Relaxed structures from a DFT study of interstitial Al in Ru2Al3 (I4/mmm)

They can include metastable forms and reference structures, such as a clean host or a free molecule. Learned potentials proposed many of the starting structures, and made any amorphous part.

A periodic cell (75 Al and 50 Ru atoms), relaxed in r2SCAN:
125
Lattice="-7.6927 -7.6927 -7.143 -7.6927 7.6927 -7.143 7.6927 -7.6927 -7.143" pbc="T T T"
Ru -6.154 -6.154 -19.916
Al -3.077 -9.231 -17.056
Al -6.154 -6.154 -17.056
Al -3.077 -6.154 -17.056
Al -9.231 -3.077 -17.056
Al -6.154 -3.077 -17.056
Al -3.077 -3.077 -17.056
Ru -4.616 -7.693 -15.799
Ru -7.693 -4.616 -15.799
Ru -4.616 -4.616 -15.799
Al -3.077 -9.231 -14.286
Al -6.154 -6.154 -14.286
Al -3.077 -6.154 -14.286
Al -9.231 -3.077 -14.286
Al -6.154 -3.077 -14.286
Al -3.077 -3.077 -14.286
Ru -1.538 -10.77 -12.773
Ru 1.539 -10.77 -12.773
Ru -4.616 -7.693 -12.773
Ru -1.539 -7.693 -12.773
Ru 1.539 -7.693 -12.773
Ru -7.693 -4.616 -12.773
Ru -4.616 -4.616 -12.773
Ru -1.539 -4.616 -12.773
Ru 1.538 -4.616 -12.773
Ru -10.77 -1.538 -12.773
Ru -7.693 -1.539 -12.773
Ru -4.616 -1.539 -12.773
Ru -1.539 -1.539 -12.773
Ru 1.539 -1.539 -12.773
Ru -10.77 1.539 -12.773
Ru -7.693 1.539 -12.773
Ru -4.616 1.538 -12.773
Ru -1.538 1.538 -12.773
Al 0 -12.308 -11.516
Al -3.077 -9.231 -11.516
Al 0 -9.231 -11.516
Al -6.154 -6.154 -11.516
Al -3.077 -6.154 -11.516
Al 0 -6.154 -11.516
Al -9.231 -3.077 -11.516
Al -6.154 -3.077 -11.516
Al -3.077 -3.077 -11.516
Al 0 -3.077 -11.516
Al -12.308 0 -11.516
Al -9.231 0 -11.516
Al -6.154 0 -11.516
Al -3.077 0 -11.516
Al 0 0 -11.516
Al -4.616 -7.693 -9.913
Al -1.538 -7.693 -9.913
Al 1.538 -7.693 -9.913
Al 4.616 -7.693 -9.913
Al -7.693 -4.616 -9.913
Al -4.616 -4.616 -9.913
Al -1.538 -4.616 -9.913
Al 1.538 -4.616 -9.913
Al 4.616 -4.616 -9.913
Al -7.693 -1.539 -9.913
Al -4.616 -1.538 -9.913
Al -1.538 -1.539 -9.913
Al 1.538 -1.538 -9.913
Al -7.693 1.539 -9.913
Al -4.616 1.538 -9.913
Al -1.538 1.538 -9.913
Al -7.693 4.616 -9.913
Al -4.616 4.616 -9.913
Ru -3.077 -9.231 -8.656
Ru 0 -9.231 -8.656
Ru 3.077 -9.231 -8.656
Ru -6.154 -6.154 -8.656
Ru -3.077 -6.154 -8.656
Ru 0 -6.154 -8.656
Ru 3.077 -6.154 -8.656
Ru -9.231 -3.077 -8.656
Ru -6.154 -3.077 -8.656
Ru -3.077 -3.077 -8.656
Ru 0 -3.077 -8.656
Ru 3.077 -3.077 -8.656
Ru -9.231 0 -8.656
Ru -6.154 0 -8.656
Ru -3.077 0 -8.656
Ru 0 0 -8.656
Ru -9.231 3.077 -8.656
Ru -6.154 3.077 -8.656
Ru -3.077 3.077 -8.656
Al -4.616 -7.693 -7.143
Al -1.539 -7.693 -7.143
Al 1.538 -7.693 -7.143
Al 4.616 -7.693 -7.143
Al -7.693 -4.616 -7.143
Al -4.616 -4.616 -7.143
Al -1.539 -4.616 -7.143
Al 1.539 -4.616 -7.143
Al 4.616 -4.616 -7.143
Al -7.693 -1.539 -7.143
Al -4.616 -1.538 -7.143
Al -1.539 -1.539 -7.143
Al 1.539 -1.538 -7.143
Al -7.693 1.539 -7.143
Al -4.616 1.539 -7.143
Al -1.539 1.539 -7.143
Al -7.693 4.616 -7.143
Al -4.616 4.616 -7.143
Ru -3.077 -3.077 -5.63
Ru 0 -3.077 -5.63
Ru 3.077 -3.077 -5.63
Ru -3.077 0 -5.63
Ru 0 0 -5.63
Ru -3.077 3.077 -5.63
Al -4.616 -4.616 -4.373
Al -1.539 -4.616 -4.373
Al 1.538 -4.616 -4.373
Al 4.616 -4.616 -4.373
Al -4.616 -1.538 -4.373
Al -1.539 -1.539 -4.373
Al 1.538 -1.538 -4.373
Al -4.616 1.538 -4.373
Al -1.539 1.539 -4.373
Al -4.616 4.616 -4.373
Al 0 0 -2.77
Ru -1.539 -1.538 -1.513
Ru 1.538 -1.538 -1.513
Ru -1.539 1.539 -1.513
Al 0 0 0

A periodic cell (76 Al and 50 Ru atoms), relaxed in r2SCAN:
126
Lattice="-7.6927 -7.6927 -7.143 -7.6927 7.6927 -7.143 7.6927 -7.6927 -7.143" pbc="T T T"
Ru -6.141 -9.234 -19.925
Ru -6.141 -6.154 -19.925
Al -7.683 -7.694 -18.678
Al -6.137 -9.215 -17.062
Al -3.078 -9.241 -17.058
Al -6.137 -6.174 -17.062
Al -3.078 -6.148 -17.058
Al -9.233 -3.132 -17.083
Al -6.129 -3.115 -17.078
Al -3.089 -3.059 -17.042
Ru -4.617 -10.766 -15.793
Ru -7.687 -7.694 -15.809
Ru -4.61 -7.694 -15.795
Ru -7.67 -4.661 -15.829
Ru -4.617 -4.622 -15.793
Al -0.003 -12.311 -14.286
Al -6.149 -9.217 -14.286
Al -3.065 -9.233 -14.286
Al -0.016 -9.233 -14.286
Al -6.149 -6.171 -14.286
Al -3.065 -6.156 -14.286
Al -0.016 -6.155 -14.286
Al -9.233 -3.5 -14.286
Al -6.154 -3.117 -14.286
Al -3.077 -3.077 -14.286
Al -0.003 -3.077 -14.286
Al -9.232 -1.123 -14.285
Al -12.29 -0.002 -14.286
Al -6.177 -0.002 -14.286
Al -3.083 -0.001 -14.286
Ru -4.617 -10.766 -12.778
Ru -1.54 -10.782 -12.766
Ru 1.536 -10.766 -12.778
Ru -7.686 -7.694 -12.763
Ru -4.61 -7.694 -12.777
Ru -1.54 -7.694 -12.763
Ru 1.529 -7.694 -12.777
Ru -4.617 -4.622 -12.778
Ru -1.54 -4.606 -12.767
Ru 1.536 -4.622 -12.778
Ru -4.633 -1.541 -12.781
Ru -1.54 -1.534 -12.779
Ru -4.633 1.538 -12.782
Ru -1.54 1.531 -12.779
Ru -7.67 -4.661 -12.742
Ru -10.834 -1.597 -12.69
Ru -7.632 -1.597 -12.689
Ru -10.834 1.593 -12.689
Ru -7.633 1.593 -12.69
Al 0.009 -12.329 -11.53
Al -6.137 -9.215 -11.509
Al -3.078 -9.241 -11.514
Al -0.003 -9.241 -11.514
Al -6.137 -6.174 -11.51
Al -3.078 -6.148 -11.514
Al -0.003 -6.148 -11.514
Al -9.233 -3.132 -11.488
Al -6.129 -3.116 -11.493
Al -3.089 -3.059 -11.53
Al 0.009 -3.059 -11.53
Al -12.329 -0.002 -11.493
Al -9.233 -0.002 -11.53
Al -6.137 -0.002 -11.493
Al -3.09 -0.001 -11.535
Al -7.683 -7.694 -9.894
Al -4.637 -7.695 -9.936
Al -1.54 -7.694 -9.899
Al 1.556 -7.694 -9.936
Al 4.602 -7.694 -9.894
Al -7.684 -4.636 -9.898
Al -4.645 -4.58 -9.935
Al -1.54 -4.564 -9.941
Al 1.564 -4.58 -9.935
Al 4.604 -4.636 -9.898
Al -7.695 -1.548 -9.915
Al -4.636 -1.522 -9.919
Al -1.54 -1.518 -9.935
Al -7.695 1.545 -9.915
Al -4.636 1.519 -9.919
Al -1.54 1.515 -9.935
Al -7.684 4.633 -9.899
Al -4.644 4.577 -9.935
Ru -3.141 -9.289 -8.738
Ru 0.06 -9.289 -8.739
Ru -3.142 -6.099 -8.74
Ru 0.061 -6.1 -8.739
Ru -9.233 -3.09 -8.662
Ru -6.156 -3.073 -8.65
Ru -3.104 -3.034 -8.687
Ru 0.023 -3.034 -8.687
Ru -9.233 -0.002 -8.666
Ru -6.163 -0.002 -8.652
Ru -3.087 -0.001 -8.666
Ru -3.104 3.032 -8.686
Ru -9.233 3.086 -8.662
Ru -6.156 3.07 -8.65
Ru -6.141 -9.234 -8.647
Ru 3.06 -9.234 -8.647
Ru -6.141 -6.155 -8.647
Ru 3.06 -6.155 -8.647
Al -1.542 -6.565 -7.144
Al -4.62 -4.579 -7.143
Al 1.539 -4.579 -7.143
Al 4.615 -4.618 -7.143
Al -1.54 -4.19 -7.143
Al -4.624 -1.524 -7.143
Al -1.54 -1.477 -7.143
Al -4.624 1.522 -7.143
Al -1.54 1.475 -7.143
Al -4.62 4.576 -7.143
Al -7.69 7.691 -7.143
Ru -3.104 -3.035 -5.599
Ru 0.023 -3.035 -5.599
Ru -3.087 -0.001 -5.62
Ru -3.104 3.032 -5.6
Al -4.645 -4.58 -4.351
Al 1.564 -4.581 -4.351
Al 4.604 -4.636 -4.387
Al -4.636 -1.522 -4.366
Al -1.54 -1.518 -4.351
Al -4.636 1.519 -4.367
Al -1.54 1.515 -4.351
Al -4.645 4.577 -4.351
Al -1.54 -4.564 -4.345
Ru -1.54 -1.534 -1.507
Ru -1.54 1.531 -1.507

A periodic cell (76 Al and 50 Ru atoms), relaxed in r2SCAN:
126
Lattice="-7.6927 -7.6927 -7.143 -7.6927 7.6927 -7.143 7.6927 -7.6927 -7.143" pbc="T T T"
Ru -6.168 -6.139 -19.927
Al -6.182 -6.124 -17.062
Al -3.077 -6.101 -17.055
Al -6.165 -3.077 -17.066
Al -3.077 -3.077 -17.067
Al -6.186 -9.173 -17.02
Al -9.242 -6.138 -17.049
Al -12.299 -3.077 -17.049
Al -9.242 -3.077 -17.049
Al -3.078 -8.758 -16.92
Ru -4.586 -10.77 -15.9
Ru -10.77 -4.609 -15.768
Ru -7.701 -4.607 -15.801
Ru -4.621 -4.604 -15.804
Ru -4.682 -7.617 -15.722
Al -3.077 -12.299 -14.274
Al -0.002 -12.289 -14.283
Al -0.002 -9.251 -14.283
Al -3.077 -9.24 -14.274
Al -6.147 -6.146 -14.287
Al -3.077 -6.122 -14.265
Al -0.008 -6.146 -14.287
Al -12.299 -3.077 -14.299
Al -9.241 -3.077 -14.299
Al -6.123 -3.077 -14.308
Al -3.077 -3.077 -14.287
Al -0.032 -3.077 -14.308
Al -6.147 -0.008 -14.287
Al -3.077 -0.032 -14.265
Al -0.008 -0.007 -14.287
Ru -7.618 -4.681 -12.851
Ru 1.463 -4.681 -12.851
Ru -7.618 -1.473 -12.851
Ru 1.463 -1.473 -12.851
Ru -4.61 -10.77 -12.805
Ru -1.545 -10.77 -12.806
Ru 1.533 -10.77 -12.782
Ru -4.607 -7.7 -12.773
Ru -1.548 -7.7 -12.773
Ru 1.524 -7.708 -12.784
Ru -4.604 -4.62 -12.769
Ru -1.551 -4.62 -12.769
Ru -4.604 -1.534 -12.769
Ru -1.551 -1.534 -12.769
Ru -10.77 1.534 -12.764
Ru -4.607 1.546 -12.773
Ru -1.548 1.546 -12.773
Ru -7.679 1.554 -12.784
Ru -10.77 -4.585 -12.673
Ru -10.77 -1.569 -12.673
Al -8.758 -3.077 -11.653
Al 2.603 -3.077 -11.653
Al -9.173 -6.186 -11.553
Al -12.367 0.032 -11.553
Al -9.174 0.032 -11.553
Al -3.077 -12.298 -11.524
Al -0.016 -12.298 -11.524
Al -6.139 -9.242 -11.524
Al -3.077 -9.241 -11.524
Al -0.016 -9.242 -11.524
Al -6.124 -6.181 -11.512
Al -3.077 -6.164 -11.507
Al -0.031 -6.181 -11.511
Al -6.101 -3.077 -11.518
Al -3.077 -3.077 -11.507
Al -0.054 -3.077 -11.518
Al -6.124 0.027 -11.511
Al -3.077 0.011 -11.507
Al -0.031 0.027 -11.512
Al -10.77 -3.076 -10.715
Al -4.606 -7.708 -9.906
Al -1.549 -7.708 -9.906
Al 1.511 -7.723 -9.918
Al 4.615 -7.746 -9.912
Al -7.661 -4.674 -9.877
Al 1.506 -4.674 -9.877
Al -4.609 -4.626 -9.906
Al -1.546 -4.626 -9.906
Al -7.661 -1.48 -9.877
Al -4.609 -1.528 -9.906
Al -1.545 -1.528 -9.906
Al -7.666 1.569 -9.918
Al -4.606 1.554 -9.906
Al -7.683 4.616 -9.924
Al 4.615 -5.088 -9.777
Ru -9.262 -3.077 -8.758
Ru -0.008 -9.24 -8.658
Ru 3.072 -9.243 -8.661
Ru -6.159 -3.077 -8.666
Ru -3.077 -3.077 -8.658
Ru 0.004 -3.077 -8.666
Ru -9.227 3.089 -8.661
Ru -6.147 3.086 -8.658
Ru -3.077 -9.237 -8.625
Ru -6.139 -6.168 -8.646
Ru -3.077 -6.159 -8.648
Ru -0.016 -6.168 -8.646
Ru 3.011 -6.229 -8.579
Ru -6.139 0.014 -8.646
Ru -3.077 0.005 -8.648
Ru -0.016 0.014 -8.646
Ru -9.166 0.075 -8.579
Al -4.596 -7.694 -7.147
Al -1.558 -7.694 -7.147
Al -4.612 -4.612 -7.144
Al -1.543 -4.612 -7.144
Al 1.539 -4.596 -7.14
Al 1.539 -1.558 -7.14
Al -4.612 -1.542 -7.144
Al -1.543 -1.542 -7.144
Al -4.596 1.54 -7.147
Al -1.558 1.54 -7.147
Ru -3.077 -3.077 -5.629
Ru 0.004 -3.077 -5.639
Ru -3.077 0.005 -5.621
Ru 0.014 -0.015 -5.641
Al -4.626 -4.609 -4.381
Al -1.529 -4.609 -4.381
Al 1.554 -4.605 -4.381
Al -4.626 -1.545 -4.381
Al -1.529 -1.545 -4.381
Al -4.674 1.507 -4.41
Al 0.027 -0.03 -2.776
Ru -1.534 -1.55 -1.518
Ru 1.546 -1.547 -1.514
Ru -1.473 1.464 -1.436

A periodic cell (76 Al and 50 Ru atoms), relaxed in r2SCAN:
126
Lattice="-7.6927 -7.6927 -7.143 -7.6927 7.6927 -7.143 7.6927 -7.6927 -7.143" pbc="T T T"
Ru -6.205 -6.13 -19.875
Al -4.675 -7.694 -18.621
Al -3.066 -12.29 -17.052
Al -9.238 -3.097 -17.069
Al -6.124 -3.105 -17.068
Al -3.066 -3.097 -17.052
Al -3.091 -9.231 -17.048
Al -3.092 -6.156 -17.048
Al -9.238 -6.144 -17.027
Al -6.18 -6.145 -17.031
Ru -4.633 -7.694 -15.795
Ru -10.778 -4.601 -15.78
Ru -7.698 -4.601 -15.78
Ru -4.617 -4.617 -15.783
Al -3.068 -12.302 -14.276
Al -0.022 -12.302 -14.276
Al -3.084 -9.218 -14.276
Al -0.007 -9.218 -14.276
Al -6.162 -6.157 -14.276
Al -3.084 -6.169 -14.276
Al -0.007 -6.169 -14.276
Al -9.238 -3.058 -14.276
Al -6.123 -3.08 -14.276
Al -3.068 -3.085 -14.276
Al -0.022 -3.085 -14.276
Al -12.74 -0.001 -14.276
Al -10.365 0 -14.276
Al -8.114 -0.002 -14.276
Al -5.737 -0.001 -14.276
Al -3.022 -0.001 -14.276
Al -0.069 -0.001 -14.276
Ru -1.545 -10.763 -12.767
Ru 1.527 -10.77 -12.768
Ru -4.633 -7.694 -12.756
Ru -1.545 -7.694 -12.752
Ru 1.543 -7.694 -12.756
Ru -10.778 -4.601 -12.771
Ru -7.698 -4.601 -12.771
Ru -4.617 -4.617 -12.768
Ru -1.545 -4.624 -12.767
Ru 1.527 -4.617 -12.768
Ru -1.545 -1.547 -12.753
Ru -1.545 1.546 -12.753
Ru -10.833 -1.602 -12.679
Ru -7.643 -1.602 -12.679
Ru -4.579 -1.564 -12.732
Ru 1.488 -1.564 -12.732
Ru -10.833 1.6 -12.679
Ru -7.643 1.6 -12.68
Ru -4.579 1.562 -12.732
Al -3.066 -12.29 -11.499
Al -0.025 -12.29 -11.499
Al -3.092 -9.231 -11.503
Al 0.001 -9.231 -11.503
Al -3.092 -6.156 -11.503
Al 0.001 -6.156 -11.503
Al -9.238 -6.144 -11.525
Al -6.18 -6.145 -11.52
Al -9.238 -3.097 -11.483
Al -6.124 -3.105 -11.483
Al -3.066 -3.097 -11.499
Al -0.025 -3.097 -11.499
Al -9.238 -0.001 -11.52
Al -6.108 -0.001 -11.478
Al -3.062 -0.001 -11.484
Al -0.028 -0.001 -11.484
Al -4.675 -7.694 -9.93
Al -1.545 -7.694 -9.889
Al 1.585 -7.694 -9.93
Al 4.631 -7.694 -9.925
Al -7.718 -4.598 -9.909
Al -4.659 -4.589 -9.925
Al -1.545 -4.597 -9.926
Al 1.569 -4.589 -9.925
Al -1.545 -1.551 -9.884
Al -7.691 -1.539 -9.905
Al -4.603 -1.55 -9.888
Al 1.513 -1.55 -9.888
Al -7.691 1.537 -9.905
Al -4.603 1.548 -9.888
Al -7.718 4.596 -9.909
Al -4.659 4.588 -9.925
Ru -3.14 -9.294 -8.729
Ru 0.05 -9.294 -8.729
Ru 3.114 -9.257 -8.676
Ru -6.205 -6.13 -8.676
Ru -3.14 -6.092 -8.729
Ru 0.05 -6.093 -8.729
Ru 3.114 -6.13 -8.676
Ru -9.238 -0.001 -8.656
Ru -6.15 -0.001 -8.652
Ru -9.238 -3.071 -8.642
Ru -6.166 -3.078 -8.64
Ru -3.085 -3.093 -8.637
Ru -0.005 -3.093 -8.637
Ru 3.075 -3.078 -8.64
Ru -3.078 -0.001 -8.639
Ru -0.013 -0.001 -8.639
Ru -9.238 3.069 -8.642
Ru -6.166 3.076 -8.64
Al -4.661 -4.614 -7.133
Al -1.545 -4.637 -7.133
Al 1.57 -4.614 -7.133
Al -4.621 -1.538 -7.133
Al -1.545 -1.544 -7.133
Al 1.531 -1.538 -7.133
Al -4.621 1.536 -7.133
Al -1.545 1.542 -7.133
Al -4.66 4.612 -7.133
Ru -3.085 -3.093 -5.628
Ru -0.006 -3.093 -5.628
Ru 3.075 -3.078 -5.625
Ru -3.078 -0.001 -5.626
Ru -0.013 -0.001 -5.626
Al -1.545 -1.551 -4.382
Al -4.603 -1.55 -4.377
Al 1.513 -1.55 -4.377
Al -4.603 1.548 -4.377
Al -4.659 -4.589 -4.34
Al -1.545 -4.597 -4.34
Al 1.569 -4.589 -4.34
Al -4.659 4.588 -4.34
Al -0.028 -0.001 -2.782
Ru 1.488 -1.564 -1.533
Ru -1.545 -1.547 -1.513
Ru -1.545 1.546 -1.513
